Relaxed crystal structures

Al2Te2S (Cc), relaxed in r2SCAN+rVV10:
{"group": "Cc", "cell": {"a": 12.217, "b": 6.98, "c": 7.927, "beta": 121.1}, "sites": [["Al", "4a", 0.125, 0.1166, 0.375], ["Al", "4a", 0.4749, 0.0553, 0.377], ["Te", "4a", 0.9861, 0.0831, 0.9861], ["Te", "4a", 0.327, 0.1056, 0.9897], ["S", "4a", 0.6594, 0.0893, 0.9893]]}

Cu4Al20TeS31 (R3m), relaxed in r2SCAN+rVV10:
{"group": "R3m", "cell": {"a": 14.1, "c": 17.29}, "sites": [["Cu", "3a", 0, 0, 0], ["Cu", "9b", 0.1663, 0.8337, 0.3361], ["Al", "3a", 0, 0, 0.2306], ["Al", "9b", 0.1668, 0.8332, 0.5844], ["Al", "3a", 0, 0, 0.6329], ["Al", "9b", 0.1655, 0.8345, 0.9665], ["Al", "9b", 0.9081, 0.0919, 0.4612], ["Al", "9b", 0.7455, 0.2545, 0.1237], ["Al", "18c", 0.2463, 0.253, 0.1226], ["Te", "3a", 0, 0, 0.3775], ["S", "9b", 0.1661, 0.8339, 0.7167], ["S", "9b", 0.7452, 0.2548, 0.8746], ["S", "9b", 0.9093, 0.0907, 0.2028], ["S", "18c", 0.4115, 0.0893, 0.2066], ["S", "3a", 0, 0, 0.8689], ["S", "9b", 0.1639, 0.8361, 0.2041], ["S", "9b", 0.4205, 0.5795, 0.7115], ["S", "9b", 0.5878, 0.4122, 0.0451], ["S", "18c", 0.086, 0.4093, 0.0455]]}

CuAl21S32 (P-4m2), relaxed in r2SCAN+rVV10:
{"group": "P-4m2", "cell": {"a": 7.009, "c": 19.865}, "sites": [["Cu", "1a", 0, 0, 0], ["Al", "2g", 0, 0.5, 0.1218], ["Al", "2f", 0.5, 0.5, 0.2578], ["Al", "1d", 0, 0, 0.5], ["Al", "4k", 0.2379, 0.5, 0.9348], ["Al", "4j", 0.2478, 0, 0.1903], ["Al", "4j", 0.2309, 0, 0.685], ["Al", "4k", 0.2742, 0.5, 0.4456], ["S", "4j", 0.2646, 0, 0.0691], ["S", "4j", 0.2408, 0, 0.8122], ["S", "4k", 0.2678, 0.5, 0.057], ["S", "4k", 0.2276, 0.5, 0.3171], ["S", "4k", 0.2411, 0.5, 0.8142], ["S", "4k", 0.2572, 0.5, 0.5621], ["S", "4j", 0.2385, 0, 0.3057], ["S", "4j", 0.2673, 0, 0.5657]]}

CuAl5S8 (P4332), no spin, relaxed in r2SCAN+rVV10:
{"group": "P4_332", "cell": {"a": 9.956}, "sites": [["Cu", "4b", 0.625, 0.625, 0.625], ["Al", "12d", 0.125, 0.3683, 0.8817], ["Al", "8c", 0.9967, 0.9967, 0.9967], ["S", "8c", 0.3871, 0.3871, 0.3871], ["S", "24e", 0.119, 0.1235, 0.3832]]}

CuAl5S8 (P-3m1), no spin, relaxed in r2SCAN+rVV10:
{"group": "P-3m1", "cell": {"a": 7.196, "c": 12.011}, "sites": [["Al", "1b", 0, 0, 0.5], ["Al", "3f", 0.5, 0, 0.5], ["Cu", "2d", "2/3", "1/3", 0.2172], ["Al", "6i", 0.1598, 0.8402, 0.1986], ["S", "2d", "2/3", "1/3", 0.402], ["S", "6i", 0.1644, 0.8356, 0.3916], ["S", "2d", "1/3", "2/3", 0.1389], ["S", "6i", 0.8301, 0.1699, 0.1328]]}

CuAl5TeS7 (P-3m1), relaxed in r2SCAN+rVV10:
{"group": "P-3m1", "cell": {"a": 7.351, "c": 12.4}, "sites": [["Al", "1b", 0, 0, 0.5], ["Al", "3f", 0.5, 0, 0.5], ["Cu", "2d", "2/3", "1/3", 0.2259], ["Al", "6i", 0.1553, 0.8447, 0.2103], ["S", "2d", "2/3", "1/3", 0.4067], ["S", "6i", 0.1646, 0.8354, 0.3968], ["Te", "2d", "1/3", "2/3", 0.1107], ["S", "6i", 0.8309, 0.1691, 0.1503]]}

CuAl5Te8 (C2), relaxed in r2SCAN+rVV10:
{"group": "C2", "cell": {"a": 8.458, "b": 11.831, "c": 8.448, "beta": 90.11}, "sites": [["Cu", "2a", 0, 0, 0], ["Al", "2b", 0, 0.5011, 0.5], ["Al", "2a", 0, 0.512, 0], ["Al", "2b", 0, -0.0108, 0.5], ["Al", "4c", 0.2629, 0.2507, 0.7546], ["Te", "4c", 0.243, 0.1312, 0.0122], ["Te", "4c", 0.9808, 0.87, 0.244], ["Te", "4c", 0.7534, 0.1321, 0.5145], ["Te", "4c", 0.4911, 0.8681, 0.7524]]}

CuAl5Te8 (Pm), no spin, relaxed in r2SCAN+rVV10:
{"group": "Pm", "cell": {"a": 7.314, "b": 8.343, "c": 6.949, "beta": 90.23}, "sites": [["Cu", "1a", 0.1667, 0, 0.5], ["Al", "1b", 0.8159, 0.5, -0.0052], ["Al", "2c", 0.3216, 0.244, 0.0083], ["Al", "2c", 0.6429, 0.2421, 0.4832], ["Te", "1a", 0.8331, 0, 0.3578], ["Te", "1b", 0.8373, 0.5, 0.3759], ["Te", "2c", 0.3047, 0.2637, 0.3808], ["Te", "1a", 0.1431, 0, 0.8689], ["Te", "1b", 0.1523, 0.5, 0.851], ["Te", "2c", 0.6618, 0.2346, 0.8714]]}

CuAl5Te4S4 (P1), relaxed in r2SCAN+rVV10:
{"group": "P1", "cell": {"a": 11.235, "b": 5.618, "c": 6.88, "alpha": 65.2, "beta": 114.18, "gamma": 89.71}, "sites": [["Cu", "1a", 0, 0, 0], ["Al", "1a", 0.496, 0.0301, 0.0045], ["Al", "1a", 0.2078, 0.5211, -0.0102], ["Al", "1a", 0.7781, 0.4981, 0.0021], ["Al", "1a", 0.1033, 0.2441, 0.4711], ["Al", "1a", 0.6458, 0.2781, 0.5279], ["S", "1a", 0.168, 0.1508, 0.2347], ["S", "1a", 0.9408, 0.6215, 0.2359], ["S", "1a", 0.0555, 0.9068, 0.7417], ["S", "1a", 0.8216, 0.3758, 0.762], ["Te", "1a", 0.7203, 0.0867, 0.2953], ["Te", "1a", 0.4217, 0.6431, 0.2706], ["Te", "1a", 0.5543, 0.8736, 0.7387], ["Te", "1a", 0.2922, 0.4366, 0.7144]]}

CuAl5S8 (P-4), no spin, relaxed in r2SCAN+rVV10:
{"group": "P-4", "cell": {"a": 5.243, "c": 10.211}, "sites": [["Cu", "1a", 0, 0, 0], ["Al", "1c", 0.5, 0.5, 0], ["Al", "1b", 0, 0, 0.5], ["Al", "1d", 0.5, 0.5, 0.5], ["Al", "2g", 0, 0.5, 0.2318], ["S", "4h", 0.2638, 0.2439, 0.1303], ["S", "4h", 0.7502, 0.7518, 0.6283]]}

Cu5Al25TeS39 (P1), relaxed in r2SCAN+rVV10:
{"group": "P1", "cell": {"a": 11.751, "b": 11.719, "c": 10.342, "alpha": 89.84, "beta": 90.05, "gamma": 89.9}, "sites": [["Cu", "1a", 0.4, 0.8, 0], ["Cu", "1a", 0.7946, 0.5972, -0.0001], ["Cu", "1a", 0.1997, 0.4048, -0.0049], ["Cu", "1a", 0.5925, 0.2076, 0.0046], ["Cu", "1a", 0.3039, 0.1026, 0.4972], ["Al", "1a", 0.6828, 0.898, 0.4876], ["Al", "1a", 0.0986, 0.7009, 0.4965], ["Al", "1a", 0.495, 0.4997, 0.4991], ["Al", "1a", 0.9002, 0.3011, 0.4979], ["Al", "1a", -0.0012, 0.0051, 0.0009], ["Al", "1a", 0.3033, 0.1052, -0.0095], ["Al", "1a", 0.6893, 0.9006, -0.0058], ["Al", "1a", 0.1008, 0.696, 0.005], ["Al", "1a", 0.4963, 0.5021, -0.0023], ["Al", "1a", 0.8949, 0.3116, 0.0097], ["Al", "1a", 0.015, 0.0068, 0.4934], ["Al", "1a", 0.3905, 0.8045, 0.4918], ["Al", "1a", 0.7958, 0.6007, 0.4962], ["Al", "1a", 0.2005, 0.3963, 0.4946], ["Al", "1a", 0.5929, 0.1993, 0.5028], ["Al", "1a", 0.1032, 0.2157, 0.241], ["Al", "1a", 0.4875, -0.0012, 0.2364], ["Al", "1a", 0.9005, 0.7967, 0.2376], ["Al", "1a", 0.2986, 0.5996, 0.2334], ["Al", "1a", 0.6936, 0.4019, 0.235], ["Al", "1a", 0.2007, 0.9124, 0.7527], ["Al", "1a", 0.5932, 0.7014, 0.7623], ["Al", "1a", -0.0019, 0.499, 0.7631], ["Al", "1a", 0.4035, 0.2963, 0.7587], ["Al", "1a", 0.7875, 0.1104, 0.7691], ["Te", "1a", 0.8526, 0.9332, 0.6391], ["S", "1a", 0.1482, 0.056, 0.125], ["S", "1a", 0.5528, 0.8477, 0.1305], ["S", "1a", 0.9496, 0.6465, 0.1257], ["S", "1a", 0.3516, 0.4474, 0.1265], ["S", "1a", 0.7501, 0.2485, 0.1312], ["S", "1a", 0.8468, 0.9532, 0.1243], ["S", "1a", 0.2452, 0.7543, 0.1281], ["S", "1a", 0.6415, 0.5555, 0.129], ["S", "1a", 0.0455, 0.363, 0.1263], ["S", "1a", 0.4391, 0.1554, 0.1301], ["S", "1a", 0.05, 0.8535, 0.8777], ["S", "1a", 0.441, 0.6477, 0.868], ["S", "1a", 0.8429, 0.4465, 0.8669], ["S", "1a", 0.2462, 0.251, 0.8667], ["S", "1a", 0.6385, 0.0529, 0.8772], ["S", "1a", 0.9474, 0.1584, 0.8786], ["S", "1a", 0.3508, 0.9535, 0.871], ["S", "1a", 0.746, 0.7523, 0.8726], ["S", "1a", 0.1507, 0.559, 0.8652], ["S", "1a", 0.5523, 0.3581, 0.8696], ["S", "1a", 0.4533, 0.1498, 0.6303], ["S", "1a", 0.2442, 0.7539, 0.6269], ["S", "1a", 0.6471, 0.5534, 0.6242], ["S", "1a", 0.0492, 0.3511, 0.6258], ["S", "1a", 0.1502, 0.0585, 0.6271], ["S", "1a", 0.5395, 0.8484, 0.6227], ["S", "1a", 0.9474, 0.647, 0.6225], ["S", "1a", 0.3466, 0.4496, 0.6264], ["S", "1a", 0.7488, 0.2542, 0.624], ["S", "1a", 0.3433, 0.9485, 0.3666], ["S", "1a", 0.7456, 0.7476, 0.3627], ["S", "1a", 0.1491, 0.5512, 0.372], ["S", "1a", 0.5478, 0.3503, 0.3727], ["S", "1a", 0.9515, 0.1535, 0.367], ["S", "1a", 0.2508, 0.2551, 0.3675], ["S", "1a", 0.6424, 0.0531, 0.3663], ["S", "1a", 0.0513, 0.8507, 0.3651], ["S", "1a", 0.445, 0.6501, 0.3725], ["S", "1a", 0.8457, 0.4513, 0.3704]]}

Cu4Al20TeS31 (P1), relaxed in r2SCAN+rVV10:
{"group": "P1", "cell": {"a": 10.51, "b": 10.489, "c": 10.373, "alpha": 89.85, "beta": 90.15, "gamma": 89.76}, "sites": [["Cu", "1a", 0.5, 0.5, 0], ["Cu", "1a", 0.4982, 0.0026, 0.0077], ["Cu", "1a", 0.0029, 0.4981, 0.0014], ["Cu", "1a", 0.2552, 0.2528, 0.499], ["Al", "1a", 0.7432, 0.738, 0.4911], ["Al", "1a", 0.7509, 0.2511, 0.4988], ["Al", "1a", 0.2531, 0.7488, 0.4985], ["Al", "1a", 0.0011, 0.004, 0.0018], ["Al", "1a", 0.2569, 0.256, -0.0059], ["Al", "1a", 0.744, 0.2589, 0.0115], ["Al", "1a", 0.2562, 0.7457, 0.0069], ["Al", "1a", 0.7431, 0.7452, -0.0043], ["Al", "1a", 0.0165, 0.0133, 0.4965], ["Al", "1a", 0.4969, 0.0031, 0.4952], ["Al", "1a", 0.0066, 0.4946, 0.4938], ["Al", "1a", 0.4941, 0.4915, 0.5047], ["Al", "1a", -0.0007, 0.2638, 0.244], ["Al", "1a", 0.4961, 0.2419, 0.2415], ["Al", "1a", 0.0069, 0.7464, 0.2405], ["Al", "1a", 0.4989, 0.7501, 0.2364], ["Al", "1a", 0.2499, 0.0119, 0.7541], ["Al", "1a", 0.738, 0.0035, 0.7704], ["Al", "1a", 0.2594, 0.4954, 0.7603], ["Al", "1a", 0.7489, 0.498, 0.7634], ["Te", "1a", 0.8928, 0.8588, 0.6429], ["S", "1a", 0.1253, 0.1288, 0.1268], ["S", "1a", 0.6329, 0.1231, 0.1324], ["S", "1a", 0.1318, 0.6219, 0.1288], ["S", "1a", 0.6309, 0.6238, 0.1315], ["S", "1a", 0.8751, 0.8757, 0.1251], ["S", "1a", 0.368, 0.8775, 0.1322], ["S", "1a", 0.8683, 0.3829, 0.1308], ["S", "1a", 0.372, 0.3742, 0.13], ["S", "1a", 0.1285, 0.8784, 0.879], ["S", "1a", 0.6162, 0.8713, 0.8767], ["S", "1a", 0.126, 0.3729, 0.8706], ["S", "1a", 0.6236, 0.3676, 0.8706], ["S", "1a", 0.873, 0.1319, 0.8798], ["S", "1a", 0.3786, 0.1288, 0.8725], ["S", "1a", 0.8739, 0.6258, 0.8751], ["S", "1a", 0.3763, 0.6334, 0.8711], ["S", "1a", 0.3805, 0.3727, 0.633], ["S", "1a", 0.8758, 0.377, 0.6255], ["S", "1a", 0.3744, 0.8771, 0.6273], ["S", "1a", 0.1254, 0.1328, 0.6297], ["S", "1a", 0.6243, 0.1259, 0.6262], ["S", "1a", 0.1302, 0.6202, 0.6237], ["S", "1a", 0.6226, 0.6193, 0.625], ["S", "1a", 0.3754, 0.1207, 0.3702], ["S", "1a", 0.8787, 0.1277, 0.371], ["S", "1a", 0.378, 0.6238, 0.3729], ["S", "1a", 0.8774, 0.6207, 0.3659], ["S", "1a", 0.1282, 0.3784, 0.3681], ["S", "1a", 0.622, 0.3733, 0.373], ["S", "1a", 0.1306, 0.8762, 0.368], ["S", "1a", 0.6238, 0.8734, 0.3712]]}

Cu3Al15TeS23 (P1), relaxed in r2SCAN+rVV10:
{"group": "P1", "cell": {"a": 10.471, "b": 15.803, "c": 9.826, "alpha": 36.5, "beta": 105.41, "gamma": 89.73}, "sites": [["Cu", "1a", 0, 0, 0], ["Cu", "1a", 0.0223, 0.3259, 0.0314], ["Cu", "1a", 0.0207, 0.6569, 0.0426], ["Al", "1a", 0.5175, -0.001, 0.0255], ["Al", "1a", 0.5197, 0.3325, 0.0283], ["Al", "1a", 0.5157, 0.6637, 0.0287], ["Al", "1a", 0.2641, 0.1801, 1.0019], ["Al", "1a", 0.2556, 0.4987, 1.0232], ["Al", "1a", 0.2601, 0.8315, 1.0271], ["Al", "1a", 0.7778, 0.1602, 0.0326], ["Al", "1a", 0.7829, 0.4915, 0.0385], ["Al", "1a", 0.7756, 0.8262, 0.0314], ["Al", "1a", 0.1407, 0.2467, 0.5163], ["Al", "1a", 0.1358, 0.5842, 0.5136], ["Al", "1a", 0.1325, 0.9084, 0.5382], ["Al", "1a", 0.6457, 0.2465, 0.5353], ["Al", "1a", 0.6524, 0.5771, 0.5401], ["Al", "1a", 0.6496, 0.9125, 0.5374], ["Te", "1a", 0.2268, 0.9299, 0.3015], ["S", "1a", 0.2165, 0.2823, 0.2861], ["S", "1a", 0.2161, 0.6177, 0.2892], ["S", "1a", 0.9507, 0.1184, 0.2866], ["S", "1a", 0.9584, 0.4439, 0.2983], ["S", "1a", 0.949, 0.7825, 0.2865], ["S", "1a", 0.077, 0.0437, 0.7547], ["S", "1a", 0.0767, 0.3793, 0.7599], ["S", "1a", 0.0731, 0.7033, 0.7779], ["S", "1a", 0.8258, 0.2146, 0.7656], ["S", "1a", 0.8321, 0.5429, 0.7751], ["S", "1a", 0.8305, 0.8778, 0.7723], ["S", "1a", 0.7072, 0.2871, 0.2837], ["S", "1a", 0.7063, 0.6175, 0.2837], ["S", "1a", 0.7061, 0.9529, 0.2825], ["S", "1a", 0.458, 0.1253, 0.2746], ["S", "1a", 0.4521, 0.457, 0.274], ["S", "1a", 0.4595, 0.788, 0.2775], ["S", "1a", 0.58, 0.039, 0.7763], ["S", "1a", 0.5818, 0.3733, 0.7776], ["S", "1a", 0.5876, 0.7023, 0.7866], ["S", "1a", 0.3332, 0.2143, 0.7585], ["S", "1a", 0.3282, 0.5377, 0.7778], ["S", "1a", 0.3294, 0.8726, 0.7792]]}
